Relaxed crystal structures

NaBaPO4 (P3m1), relaxed in PBE:
{"group": "P3m1", "cell": {"a": 5.672, "c": 7.343}, "sites": [["Na", "1a", 0, 0, 0], ["Ba", "1a", 0, 0, 0.4815], ["Ba", "1b", "1/3", "2/3", 0.8392], ["Na", "1c", "2/3", "1/3", 0.1925], ["P", "1b", "1/3", "2/3", 0.2741], ["P", "1c", "2/3", "1/3", 0.708], ["O", "1b", "1/3", "2/3", 0.4847], ["O", "1c", "2/3", "1/3", 0.4987], ["O", "3d", 0.1851, 0.8149, 0.1964], ["O", "3d", 0.816, 0.184, 0.7842]]}

KBaPO4 (I-4), relaxed in PBE:
{"group": "I-4", "cell": {"a": 6.311, "c": 6.574}, "sites": [["P", "2a", 0, 0, 0], ["Ba", "2b", 0, 0, 0.5], ["K", "2c", 0, 0.5, 0.25], ["O", "8g", 0.1476, 0.1372, 0.1394]]}

NaBaPO4 (I-4), relaxed in PBE:
{"group": "I-4", "cell": {"a": 5.743, "c": 6.837}, "sites": [["P", "2a", 0, 0, 0], ["Ba", "2b", 0, 0, 0.5], ["Na", "2c", 0, 0.5, 0.25], ["O", "8g", 0.1448, 0.1685, 0.1325]]}
